Relaxed structures from a DFT study of F on O's site in amorphous In-Ga oxide (In:Ga = 3:1)

They can include metastable forms and reference structures, such as a clean host or a free molecule. Learned potentials proposed many of the starting structures, and made any amorphous part.

A periodic cell (FGa18In54O107, charge +1), relaxed in r2SCAN:
180
Lattice="13.2629 0 0 0 13.2629 0 0 0 13.2629" pbc="T T T"
O 8.499 6.022 0.018
O 4.359 9.992 0.12
O 1.494 1.361 0.159
O 9.033 1.092 0.352
O 5.17 7.448 0.448
O 10.636 8.748 0.502
Ga 7.265 1.486 0.551
O 4.052 12.659 0.778
O 0.629 4.179 0.892
O 7.708 9.056 0.989
O 12.343 11.692 1
In 7.328 4.774 1.146
In 11.956 5.049 1.142
O 1.025 9.247 1.144
In 2.588 10.779 1.117
O 9.474 11.356 1.125
In 10.306 2.275 1.44
In 4 6.029 1.46
In 9.127 7.543 1.506
O 2.009 6.661 1.608
In 5.622 9.175 1.647
O 6.344 11.366 1.644
O 2.861 2.933 1.726
O 5.443 4.627 1.897
In 11.177 10.163 1.97
O 6.477 1.377 2.23
O 10.592 6.199 2.16
In 1.679 1.263 2.328
O 8.626 3.509 2.266
O 1.542 12.262 2.254
O 11.615 3.439 2.385
In 8.12 10.674 2.634
In 5.239 12.911 2.579
In 4.597 2.972 2.849
In 1.376 4.607 2.783
O 7.853 6.302 2.773
In 0.588 7.851 2.754
Ga 13.003 12.252 2.93
O 13.012 0.828 3.037
O 3.558 10.324 3.023
O 4.607 7.576 3.143
O 9.6 9.164 3.088
O 3.509 0.662 3.38
O 9.987 1.366 3.356
O 11.276 11.753 3.401
O 13.22 5.986 3.508
O 12.432 9.209 3.51
O 3.32 4.765 3.597
In 9.575 5.098 3.583
O 6.619 9.347 3.599
In 7.9 2.182 3.881
O 0.918 3.009 4.051
In 6.562 7.211 4.063
Ga 3.509 8.748 4.118
In 2.665 12.009 4.078
O 8.433 12.078 4.132
Ga 10.047 12.915 4.091
In 12.048 2.323 4.192
O 1.704 8.536 4.375
O 5.76 2.598 4.499
O 5.599 12.082 4.472
O 0.57 11.604 4.635
In 10.735 8.802 4.809
O 11.04 4.136 4.872
O 8.342 3.99 5.009
Ga 5.917 10.342 5.017
Ga 3.967 5.487 5.089
O 5.783 5.46 5.07
O 10.047 6.753 5.056
Ga 0.288 9.799 5.193
In 12.208 5.835 5.459
O 10.927 0.184 5.642
O 4.427 9.42 5.596
O 8.254 1.168 5.668
O 3.48 7.026 5.874
O 12.673 7.831 5.913
In 7.144 12.696 5.939
O 6.979 7.669 6.049
O 2.794 1.639 6.139
In 1.29 3.132 6.106
Ga 6.959 4.543 6.12
O 11.913 10.325 6.054
O 2.99 11.976 6.055
In 4.869 1.886 6.198
O 12.559 2.421 6.312
F 3.61 4.161 6.455
O 0.931 5.249 6.504
In 1.461 7.439 6.499
O 9.537 9.207 6.509
O 6.954 10.64 6.488
In 9.919 3.974 6.645
In 12.326 12.285 6.715
In 8.877 7.145 6.801
O 1.393 9.54 6.768
Ga 9.675 0.646 7.03
In 5.143 7.827 7.038
Ga 2.434 0.129 7.068
O 5.539 0.212 7.07
O 6.2 3.279 7.262
O 11.214 5.434 7.343
O 8.213 5.15 7.39
O 8.693 12.387 7.429
In 3.09 10.461 7.494
Ga 8.543 10.481 7.54
O 0.658 0.136 7.661
O 9.444 2.365 7.85
In 11.469 9.358 7.924
O 11.179 0.239 8.241
O 5.339 6.076 8.154
In 12.56 1.903 8.316
O 1.19 3.099 8.296
O 4.664 9.401 8.327
In 4.619 4.106 8.48
Ga 1.246 5.099 8.477
O 1.916 6.896 8.467
O 10.036 7.543 8.511
O 12.547 11.149 8.621
O 3.077 12.453 8.57
O 4.066 2.055 8.776
O 7.524 9.089 8.788
In 7.713 3.009 8.913
Ga 11.568 6.359 8.927
O 12.553 7.977 9.024
O 9.87 10.394 8.953
In 4.987 0.078 9.089
O 6.442 11.81 9.35
O 12.942 5.118 9.402
Ga 6.056 10.027 9.424
O 1.983 10.206 9.537
In 0.985 12.161 9.491
O 2.911 4.609 9.652
Ga 8.862 8.241 9.755
O 6.71 1.351 9.866
In 1.171 8.218 9.938
In 10.944 12.005 9.879
In 2.403 2.509 10.017
In 6.224 6.166 10.014
O 6.094 4.049 10.06
O 12.13 2.217 10.304
O 8.124 6.568 10.3
O 1.709 0.631 10.606
O 8.942 3.486 10.569
In 7.655 12.911 10.738
O 11.062 6.214 10.78
O 9.658 0.177 10.945
O 5.281 9.506 11.013
O 12.793 12.534 11.037
O 4.571 6.636 11.09
In 3.309 10.513 11.133
Ga 3.041 5.604 11.247
O 4.359 12.359 11.162
O 1.359 6.385 11.279
In 10.339 2.197 11.366
O 9.529 8.607 11.365
In 5.745 2.47 11.493
In 12.863 4.908 11.47
O 1.073 3.332 11.593
In 9.337 5.291 11.559
O 13.22 8.987 11.67
In 0.04 1.286 11.845
O 3.722 2.226 11.81
O 2.739 8.548 11.769
O 10.81 11.06 11.904
O 7.498 11.23 11.941
In 11.416 7.969 11.966
Ga 4.562 8.206 12.154
In 3.019 0.258 12.392
In 13.053 10.937 12.449
O 6.432 0.522 12.467
O 1.891 11.48 12.455
O 11.012 4.073 12.554
In 8.972 10.028 12.745
O 3.252 4.863 12.919
In 5.682 11.73 12.878
O 11.516 1.279 13.001
In 1.244 7.63 13.043
O 6.944 3.154 13.055
O 12.62 6.535 13.059
Ga 2.103 3.358 13.237
In 10.47 12.727 13.159

A periodic cell (FGa18In54O107, charge +1), relaxed in HSE06:
180
Lattice="13.2629 0 0 0 13.2629 0 0 0 13.2629" pbc="T T T"
Ga 2.077 3.363 0.008
O 8.515 5.99 0.015
O 1.497 1.361 0.144
O 4.361 10.017 0.11
O 9.029 1.04 0.437
O 5.145 7.479 0.443
O 10.628 8.742 0.497
Ga 7.265 1.465 0.568
O 4.05 12.686 0.773
O 0.639 4.186 0.939
O 7.72 9.044 0.973
O 12.321 11.682 0.974
In 7.351 4.757 1.147
In 11.947 5.026 1.116
O 1.03 9.229 1.146
In 2.579 10.763 1.105
O 9.474 11.336 1.108
In 3.998 6.054 1.45
In 10.286 2.24 1.485
In 9.135 7.537 1.501
O 2.014 6.671 1.599
In 5.647 9.191 1.614
O 6.342 11.368 1.637
O 2.875 2.876 1.744
O 5.452 4.657 1.859
In 11.178 10.164 1.961
O 10.576 6.16 2.133
O 6.463 1.368 2.238
O 1.521 12.22 2.234
In 1.731 1.179 2.288
O 8.62 3.494 2.287
O 11.616 3.418 2.353
In 8.127 10.678 2.619
In 5.228 12.901 2.587
In 4.614 3.029 2.826
In 1.371 4.623 2.815
O 7.866 6.304 2.776
In 0.6 7.862 2.765
O 3.557 10.32 3.001
Ga 13.015 12.25 2.965
O 13.096 0.828 3.1
O 4.617 7.562 3.14
O 9.607 9.173 3.078
O 3.478 0.56 3.401
O 10.036 1.378 3.408
O 11.281 11.772 3.375
O 13.231 6.012 3.514
O 12.42 9.201 3.502
O 3.331 4.784 3.575
In 9.579 5.112 3.595
O 6.628 9.338 3.566
In 7.888 2.194 3.895
In 6.561 7.214 4.046
O 0.887 3.094 4.115
Ga 3.526 8.751 4.09
In 2.645 11.952 4.079
O 8.447 12.067 4.111
Ga 10.05 12.913 4.105
In 12.086 2.362 4.177
O 1.731 8.534 4.365
O 5.725 2.597 4.481
O 5.629 12.061 4.46
O 0.584 11.546 4.619
In 10.735 8.832 4.801
O 11.049 4.165 4.87
O 8.346 3.994 5.009
O 10.074 6.785 5.05
Ga 5.942 10.323 5.001
Ga 3.983 5.486 5.078
O 5.796 5.462 5.061
Ga 0.297 9.755 5.218
In 12.222 5.858 5.454
O 8.239 1.146 5.635
O 4.46 9.389 5.56
O 10.896 0.112 5.686
O 3.489 6.997 5.902
O 12.739 7.835 5.888
In 7.127 12.693 5.928
O 6.978 7.665 6.031
In 1.268 3.133 6.144
Ga 6.975 4.567 6.128
O 11.934 10.311 6.081
O 2.981 11.957 6.055
O 2.786 1.653 6.168
In 4.857 1.91 6.194
O 12.541 2.407 6.322
F 3.638 4.163 6.441
O 0.936 5.249 6.538
In 1.49 7.425 6.521
O 9.547 9.227 6.503
O 6.975 10.64 6.467
In 9.93 4.004 6.643
In 8.886 7.179 6.774
O 1.434 9.517 6.772
In 12.298 12.269 6.762
Ga 2.426 0.118 7.049
Ga 9.654 0.643 7.034
In 5.149 7.817 7.025
O 5.534 0.242 7.054
O 6.212 3.299 7.263
O 11.227 5.457 7.334
O 8.24 5.198 7.354
O 8.642 12.415 7.444
In 3.089 10.468 7.511
Ga 8.547 10.503 7.54
O 0.651 0.119 7.653
O 9.407 2.384 7.807
In 11.452 9.383 7.951
O 5.341 6.081 8.175
O 11.16 0.252 8.26
In 12.566 1.881 8.312
O 1.173 3.098 8.323
O 4.68 9.411 8.283
In 4.626 4.106 8.487
Ga 1.233 5.105 8.494
O 1.895 6.903 8.497
O 10.012 7.558 8.506
O 12.55 11.165 8.643
O 3.074 12.464 8.561
O 4.068 2.07 8.781
O 7.54 9.127 8.809
In 7.708 2.974 8.922
Ga 11.557 6.382 8.922
O 9.889 10.458 8.921
O 12.541 7.996 9.015
In 4.982 0.092 9.066
O 12.927 5.14 9.413
Ga 6.045 10.034 9.415
O 6.409 11.822 9.364
In 0.991 12.172 9.495
O 1.981 10.217 9.554
O 2.913 4.606 9.656
Ga 8.836 8.209 9.766
O 6.704 1.343 9.873
In 1.153 8.231 9.946
In 10.942 12.033 9.894
In 2.408 2.514 10.027
In 6.206 6.141 10.033
O 6.103 4.033 10.061
O 12.14 2.192 10.293
O 8.092 6.567 10.335
O 1.702 0.643 10.605
O 8.955 3.48 10.56
In 7.643 12.899 10.742
O 11.036 6.242 10.769
O 9.629 0.198 10.942
O 5.242 9.485 10.977
O 12.802 12.537 11.039
O 4.566 6.609 11.115
In 3.299 10.514 11.152
O 4.343 12.35 11.171
In 10.36 2.198 11.343
Ga 3.028 5.587 11.261
O 1.36 6.39 11.289
O 9.54 8.641 11.341
In 5.758 2.457 11.502
In 12.864 4.923 11.462
In 9.345 5.281 11.548
O 1.068 3.34 11.612
O 13.198 8.99 11.675
In 0.038 1.288 11.845
O 3.746 2.205 11.782
O 2.724 8.55 11.781
O 10.792 11.089 11.891
O 7.473 11.226 11.944
In 11.403 7.968 11.972
Ga 4.543 8.202 12.136
In 3.023 0.262 12.377
In 13.044 10.944 12.437
O 6.447 0.519 12.467
O 11.044 4.085 12.507
O 1.88 11.475 12.46
In 8.962 10.033 12.732
O 3.238 4.846 12.932
In 5.668 11.752 12.883
O 11.494 1.281 12.983
O 12.614 6.522 13.046
In 1.229 7.626 13.048
O 6.952 3.132 13.068
In 10.474 12.721 13.171

A periodic cell (FGa18In54O107, charge -1), relaxed in r2SCAN:
180
Lattice="13.2629 0 0 0 13.2629 0 0 0 13.2629" pbc="T T T"
Ga 2.166 3.302 0.101
O 4.346 9.958 0.142
O 8.988 1.329 0.157
O 1.483 1.329 0.267
Ga 7.182 1.581 0.364
O 5.21 7.46 0.482
O 10.617 8.759 0.52
O 3.999 12.622 0.772
O 0.778 9.478 0.918
In 7.268 4.806 1.031
O 7.701 9.084 1.009
O 12.289 11.765 1.036
O 0.794 4.172 1.113
In 2.565 10.761 1.07
O 9.428 11.416 1.119
In 12.104 5.07 1.259
In 10.281 2.36 1.444
O 2.128 7.199 1.394
In 3.935 6.126 1.499
In 9.098 7.54 1.464
O 6.334 11.346 1.616
In 5.616 9.163 1.702
O 2.939 2.807 1.944
O 6.38 1.353 2.033
O 5.465 4.724 1.966
O 10.484 6.095 2.035
In 11.148 10.198 1.958
O 8.538 3.519 2.214
O 1.511 12.224 2.25
In 1.696 1.163 2.382
O 11.753 3.329 2.379
In 5.218 12.86 2.477
In 4.863 2.909 2.644
In 0.596 7.942 2.615
In 8.12 10.718 2.643
O 7.801 6.358 2.729
Ga 12.954 12.239 2.941
O 3.553 10.275 2.999
In 1.329 4.478 3.076
O 9.572 9.215 3.071
O 13.076 0.796 3.204
O 13.113 6.029 3.187
O 4.723 7.67 3.189
O 9.889 1.346 3.281
O 3.149 5.362 3.32
O 12.389 9.215 3.431
O 11.228 11.761 3.449
O 3.491 0.434 3.534
In 9.453 5.132 3.529
O 6.649 9.454 3.665
In 7.916 2.169 3.902
In 6.631 7.257 4.125
In 2.53 11.767 4.096
Ga 3.515 8.679 4.201
O 8.449 12.087 4.189
Ga 10.047 12.973 4.156
In 12.053 2.327 4.295
O 1.684 8.554 4.285
O 5.765 2.29 4.405
O 0.883 2.951 4.382
O 5.667 12.254 4.487
O 0.527 11.481 4.601
O 10.996 4.211 4.713
In 10.678 8.918 4.803
Ga 3.976 5.592 4.9
O 10.002 6.853 4.895
O 8.325 3.976 4.967
O 5.792 5.431 5.037
Ga 5.946 10.471 5.044
In 12.14 5.969 5.206
Ga 0.213 9.704 5.196
In 4.579 0.795 5.36
F 3.341 3.984 5.528
O 11.078 0.325 5.612
O 4.414 9.593 5.597
O 8.479 1.17 5.676
O 3.553 7.145 5.779
O 12.66 7.947 5.774
O 0.837 5.456 5.962
O 3.097 12.226 6.012
Ga 6.961 4.505 6.125
O 7.041 7.652 6.105
O 11.876 10.355 6.117
In 7.331 12.755 6.063
In 1.152 3.428 6.424
O 12.259 2.806 6.525
In 1.415 7.397 6.524
O 7 10.699 6.517
O 3.098 1.765 6.559
In 10.051 3.948 6.575
O 9.546 9.169 6.563
O 1.45 9.53 6.696
In 9.031 7.058 6.811
In 12.279 12.285 6.821
O 5.652 0.3 7.039
In 5.212 8.02 7.037
Ga 9.83 0.723 7.09
O 11.071 5.694 7.111
Ga 2.401 0.238 7.24
O 6.354 3.182 7.215
O 8.267 5.137 7.333
O 8.914 12.359 7.411
In 3.057 10.562 7.465
Ga 8.581 10.452 7.608
O 0.691 13.161 7.64
In 4.352 3.215 7.733
O 9.567 2.434 7.898
In 11.473 9.298 7.995
O 11.268 0.313 8.311
O 5.108 6.383 8.286
O 4.682 9.587 8.318
O 1.175 2.647 8.361
Ga 3.39 5.561 8.392
O 2.315 7.065 8.398
In 12.307 2.408 8.577
O 10.094 7.566 8.603
O 3.137 12.442 8.603
O 12.76 7.746 8.714
O 12.501 11.084 8.719
Ga 11.609 6.214 8.837
O 7.526 9.1 8.801
In 7.74 3.057 8.894
In 5.088 0.014 9.045
O 9.876 10.373 9.023
O 12.416 4.575 9.287
O 6.552 11.803 9.339
O 4.19 1.899 9.393
Ga 6.083 10.046 9.469
O 1.933 10.221 9.478
In 0.927 12.188 9.56
O 6.835 1.318 9.809
Ga 8.801 8.159 9.784
In 1.222 8.171 9.863
In 10.951 11.999 9.933
O 6.151 3.98 9.971
O 3.173 4.574 9.994
In 6.106 5.994 10.046
In 2.307 2.627 10.149
O 8.04 6.496 10.221
O 12.017 2.102 10.563
O 8.987 3.505 10.57
O 1.674 0.655 10.682
O 11.11 6.263 10.762
In 7.683 12.938 10.778
O 9.696 0.119 11.038
O 5.275 9.538 11.037
In 3.286 10.518 11.038
O 12.778 12.486 11.15
O 1.292 6.366 11.185
O 4.552 6.642 11.217
O 4.361 12.325 11.164
In 5.535 2.471 11.262
In 12.757 4.824 11.36
O 9.436 8.521 11.42
In 9.343 5.319 11.515
Ga 3 5.624 11.461
O 13.14 8.967 11.503
In 10.22 2.197 11.573
O 1.007 3.352 11.742
O 2.726 8.569 11.691
O 7.488 11.219 11.933
In 0.011 1.241 11.982
In 11.372 7.948 12.002
O 10.809 10.993 11.96
O 3.598 2.3 12.106
Ga 4.554 8.24 12.204
In 3.001 0.255 12.375
O 6.358 0.502 12.379
O 1.904 11.481 12.405
In 13.072 10.854 12.539
O 10.968 4.089 12.634
In 8.957 10.031 12.742
In 5.653 11.682 12.825
In 1.152 7.721 12.906
O 6.688 3.22 12.956
O 3.201 4.906 13.12
O 12.622 6.525 13.074
O 11.518 1.251 13.185
O 8.419 6.073 13.195
In 10.494 12.72 13.165

A periodic cell (FGa18In54O107, charge -1), relaxed in HSE06:
180
Lattice="13.2629 0 0 0 13.2629 0 0 0 13.2629" pbc="T T T"
Ga 2.14 3.301 0.106
O 4.358 9.962 0.141
O 1.488 1.329 0.243
O 8.99 1.33 0.174
Ga 7.181 1.565 0.356
O 5.181 7.464 0.479
O 10.616 8.754 0.522
O 3.998 12.624 0.77
O 0.807 9.466 0.931
In 7.274 4.783 1.042
O 7.72 9.068 1.004
O 12.296 11.743 1.031
O 0.784 4.15 1.148
In 2.575 10.76 1.065
O 9.434 11.408 1.107
In 12.108 5.08 1.269
O 2.102 7.162 1.39
In 10.269 2.349 1.45
In 3.925 6.117 1.49
In 9.105 7.529 1.462
O 6.341 11.333 1.606
In 5.642 9.153 1.675
O 2.95 2.775 1.942
O 5.46 4.713 1.944
O 6.342 1.329 1.995
O 10.479 6.085 2.037
In 11.152 10.198 1.961
O 8.529 3.507 2.239
O 1.521 12.225 2.235
In 1.731 1.124 2.341
O 11.718 3.347 2.364
In 5.223 12.837 2.469
In 4.882 2.886 2.6
In 0.612 7.951 2.628
In 8.13 10.714 2.633
O 7.816 6.36 2.745
Ga 12.97 12.252 2.945
O 3.541 10.279 2.991
In 1.327 4.495 3.091
O 9.589 9.233 3.079
O 13.13 0.813 3.22
O 13.117 6.044 3.192
O 4.734 7.672 3.175
O 9.941 1.373 3.314
O 3.15 5.362 3.314
O 12.391 9.213 3.429
O 11.24 11.791 3.425
O 3.505 0.405 3.533
In 9.463 5.142 3.543
O 6.66 9.445 3.64
In 7.935 2.198 3.932
In 6.623 7.254 4.116
In 2.538 11.763 4.089
Ga 3.531 8.689 4.173
O 8.466 12.091 4.157
Ga 10.059 12.981 4.166
In 12.045 2.356 4.259
O 1.707 8.536 4.29
O 5.778 2.274 4.363
O 0.818 3.028 4.429
O 5.681 12.235 4.47
O 0.549 11.455 4.562
O 11.003 4.234 4.725
In 10.697 8.935 4.805
Ga 3.982 5.572 4.895
O 10.03 6.874 4.9
O 8.336 3.992 4.98
O 5.797 5.433 5.041
Ga 5.964 10.454 5.029
In 12.139 6 5.214
Ga 0.222 9.713 5.212
In 4.605 0.79 5.339
F 3.311 3.981 5.513
O 11.071 0.299 5.642
O 8.483 1.147 5.646
O 4.444 9.562 5.569
O 3.565 7.116 5.788
O 12.683 7.967 5.776
O 0.814 5.492 5.987
O 3.101 12.192 6.005
In 7.347 12.736 6.029
Ga 6.976 4.529 6.14
O 7.038 7.65 6.09
O 11.901 10.374 6.141
In 1.071 3.483 6.453
In 1.45 7.412 6.496
O 7.033 10.692 6.486
O 3.142 1.729 6.552
O 12.203 2.826 6.567
In 10.073 3.971 6.595
O 9.571 9.182 6.562
O 1.482 9.53 6.689
In 9.039 7.084 6.796
In 12.263 12.3 6.871
O 5.681 0.289 7.003
In 5.211 7.999 7.017
Ga 9.821 0.729 7.095
O 11.086 5.712 7.123
Ga 2.419 0.214 7.218
O 6.338 3.23 7.239
O 8.287 5.178 7.314
O 8.894 12.375 7.409
In 3.066 10.56 7.475
Ga 8.595 10.462 7.609
O 0.712 13.144 7.636
In 4.317 3.219 7.702
O 9.511 2.444 7.868
In 11.468 9.322 8.012
O 11.254 0.331 8.329
O 5.085 6.407 8.313
O 4.701 9.582 8.273
O 1.163 2.672 8.358
Ga 3.373 5.565 8.393
O 2.274 7.055 8.396
In 12.306 2.427 8.603
O 10.061 7.569 8.603
O 3.162 12.436 8.589
O 12.506 11.107 8.74
O 12.714 7.783 8.774
O 7.546 9.133 8.823
In 7.722 3.033 8.907
Ga 11.587 6.234 8.856
In 5.101 0.037 8.999
O 9.904 10.419 8.999
O 12.384 4.589 9.32
O 4.188 1.905 9.365
O 6.517 11.81 9.356
Ga 6.07 10.046 9.457
O 1.935 10.225 9.492
In 0.934 12.193 9.56
O 6.823 1.306 9.813
Ga 8.775 8.131 9.799
In 1.21 8.171 9.869
O 6.178 3.974 10.015
O 3.153 4.576 9.995
In 10.959 12.017 9.951
In 2.315 2.625 10.146
In 6.077 5.976 10.054
O 7.998 6.499 10.271
O 12.009 2.076 10.566
O 8.992 3.485 10.57
O 1.671 0.659 10.674
O 11.068 6.27 10.777
In 7.67 12.922 10.779
O 9.675 0.116 11.044
O 5.241 9.516 11.005
In 3.276 10.514 11.055
O 1.287 6.378 11.193
O 4.539 6.622 11.234
O 4.345 12.307 11.185
O 12.794 12.482 11.158
In 5.536 2.46 11.265
In 12.738 4.831 11.376
O 9.448 8.55 11.406
In 9.328 5.295 11.517
Ga 2.982 5.614 11.466
O 13.131 8.963 11.535
In 10.221 2.188 11.578
O 0.998 3.355 11.739
O 2.713 8.571 11.701
O 7.475 11.209 11.938
In 0.01 1.236 11.976
In 11.363 7.944 12.005
O 10.809 11.007 11.96
O 3.606 2.283 12.079
Ga 4.539 8.234 12.193
In 3.005 0.251 12.361
O 6.369 0.491 12.368
O 1.9 11.476 12.415
In 13.08 10.852 12.543
O 10.97 4.078 12.615
In 8.958 10.035 12.738
In 5.646 11.686 12.824
In 1.143 7.719 12.913
O 6.687 3.205 12.965
O 3.179 4.891 13.123
O 12.615 6.503 13.06
O 11.514 1.236 13.182
O 8.432 6.035 13.213
In 10.507 12.709 13.168

A periodic cell (Ga18In54O108), relaxed in r2SCAN:
180
Lattice="13.2629 0 0 0 13.2629 0 0 0 13.2629" pbc="T T T"
O 1.554 1.356 0.153
Ga 2.074 3.374 0.155
O 9.079 1.251 0.27
O 10.553 8.768 0.474
Ga 7.295 1.531 0.624
O 5.089 7.549 0.571
O 4.006 12.742 0.648
O 0.875 9.448 0.867
In 2.618 10.822 0.946
O 12.244 11.776 0.944
O 7.627 9.133 0.954
O 9.389 11.425 1.048
O 0.72 4.286 1.058
In 7.251 4.817 1.137
In 12.036 5.194 1.249
In 10.406 2.432 1.376
In 9 7.578 1.449
O 2.057 7.031 1.533
In 3.923 6.121 1.592
O 6.379 11.456 1.556
In 5.48 9.286 1.731
In 11.099 10.235 1.881
O 2.8 2.798 1.954
O 5.39 4.704 2.023
O 10.408 6.153 2.052
In 1.734 0.994 2.242
O 8.653 3.541 2.151
O 1.381 12.065 2.214
O 6.535 1.342 2.337
O 11.767 3.472 2.417
In 5.152 12.849 2.456
In 8.087 10.719 2.597
O 7.721 6.382 2.732
In 0.608 8.064 2.653
O 3.878 10.523 2.682
In 1.22 4.444 3.041
O 9.553 9.235 3.019
Ga 12.896 12.289 2.987
O 13.093 0.854 3.105
In 4.502 3.208 3.108
O 13.129 6.113 3.191
O 4.545 7.581 3.218
O 10.029 1.41 3.269
O 3.362 0.222 3.403
O 12.387 9.344 3.365
O 11.172 11.803 3.382
In 9.404 5.152 3.563
O 6.611 9.391 3.599
O 3.173 4.868 3.687
In 7.988 2.213 3.791
O 1.808 9.205 4.006
In 2.412 11.392 3.969
In 6.442 7.175 4.126
O 8.434 12.087 4.14
Ga 10.004 13.009 4.118
In 11.97 2.323 4.257
O 0.677 3.117 4.502
Ga 3.414 8.388 4.452
O 5.675 12.211 4.461
O 7.94 4.099 4.7
In 10.675 8.957 4.734
O 0.407 11.649 4.737
O 5.105 2.276 4.807
O 10.853 4.149 4.827
O 10.105 6.865 4.836
Ga 5.847 10.413 4.945
In 12.099 5.964 5.119
O 5.547 5.484 5.199
Ga 0.183 9.779 5.215
Ga 3.712 5.491 5.33
In 4.126 0.324 5.351
O 11.056 0.355 5.585
O 8.396 1.191 5.55
O 2.911 7.086 5.641
O 12.688 7.995 5.583
O 4.606 9.221 5.61
O 3.259 11.738 5.782
In 7.188 12.795 5.92
Ga 6.994 4.726 6.148
O 0.613 5.499 6.146
O 7.205 7.397 6.066
O 11.814 10.368 6.106
O 2.746 1.679 6.264
O 6.925 10.61 6.441
In 1.04 3.536 6.522
O 9.52 9.167 6.495
O 12.198 2.78 6.705
O 1.382 9.533 6.687
In 12.364 12.297 6.703
In 10.301 3.91 6.848
In 9.217 7.014 6.779
O 3.298 4.516 6.898
In 1.081 7.412 6.852
O 5.515 0.473 6.957
Ga 9.736 0.7 7.005
In 4.589 2.671 6.951
O 11.134 5.795 7.15
O 8.771 12.381 7.226
O 8.47 5.089 7.259
In 5.788 8.343 7.262
O 6.36 3.518 7.363
Ga 8.569 10.508 7.452
In 3.006 10.555 7.472
O 0.54 0.111 7.811
Ga 2.256 0.919 7.879
O 9.431 2.336 7.89
In 11.433 9.369 7.986
O 11.13 0.162 8.245
O 5.179 6.522 8.208
Ga 3.481 5.76 8.344
O 4.752 9.813 8.335
O 1.266 2.565 8.389
In 12.463 1.845 8.522
O 2.356 7.176 8.491
O 3.003 12.506 8.467
O 10.172 7.671 8.606
O 12.865 7.83 8.61
O 7.431 9.063 8.73
O 12.509 11.077 8.689
O 3.839 1.797 8.784
In 7.712 3.092 8.929
Ga 11.711 6.287 8.873
O 9.778 10.445 8.931
In 5.014 0.006 9.001
O 6.629 11.921 9.224
O 12.719 4.814 9.298
O 1.982 10.206 9.494
Ga 6.158 10.203 9.555
In 0.95 12.106 9.555
Ga 8.783 8.171 9.72
O 6.67 1.36 9.83
O 3.312 4.682 9.841
In 10.924 11.977 9.914
In 6.105 6.008 10.006
In 1.257 8.193 9.972
O 8.058 6.494 10.118
In 2.475 2.775 10.158
O 6.271 4.02 10.188
O 12.091 2.192 10.476
O 1.712 0.722 10.551
O 9.026 3.511 10.556
In 7.686 13.015 10.746
O 11.067 6.28 10.755
O 5.301 9.427 10.947
O 9.693 0.189 10.994
In 3.377 10.489 11.028
O 4.438 12.341 11.034
O 12.793 12.513 11.094
O 1.372 6.354 11.253
O 4.62 6.623 11.271
In 12.802 4.864 11.353
Ga 3.077 5.604 11.437
O 9.397 8.573 11.352
In 10.297 2.231 11.52
In 5.782 2.505 11.484
In 9.298 5.34 11.519
O 13.126 8.972 11.492
O 1.102 3.397 11.715
O 2.74 8.561 11.73
O 7.428 11.19 11.743
O 3.773 2.252 11.819
In 0.07 1.264 11.885
O 10.772 11.03 11.892
In 11.331 7.979 11.976
In 3.049 0.289 12.216
Ga 4.589 8.241 12.211
O 1.919 11.521 12.293
O 6.504 0.536 12.505
In 13.08 10.869 12.498
O 10.977 4.102 12.639
In 8.896 10.061 12.691
In 5.707 11.772 12.809
O 12.607 6.569 13.033
In 1.192 7.664 12.969
O 11.584 1.291 13.09
O 3.246 4.855 13.107
In 10.498 12.759 13.145
O 6.834 3.163 13.156
O 8.337 6.08 13.185
O 4.391 10.065 13.219
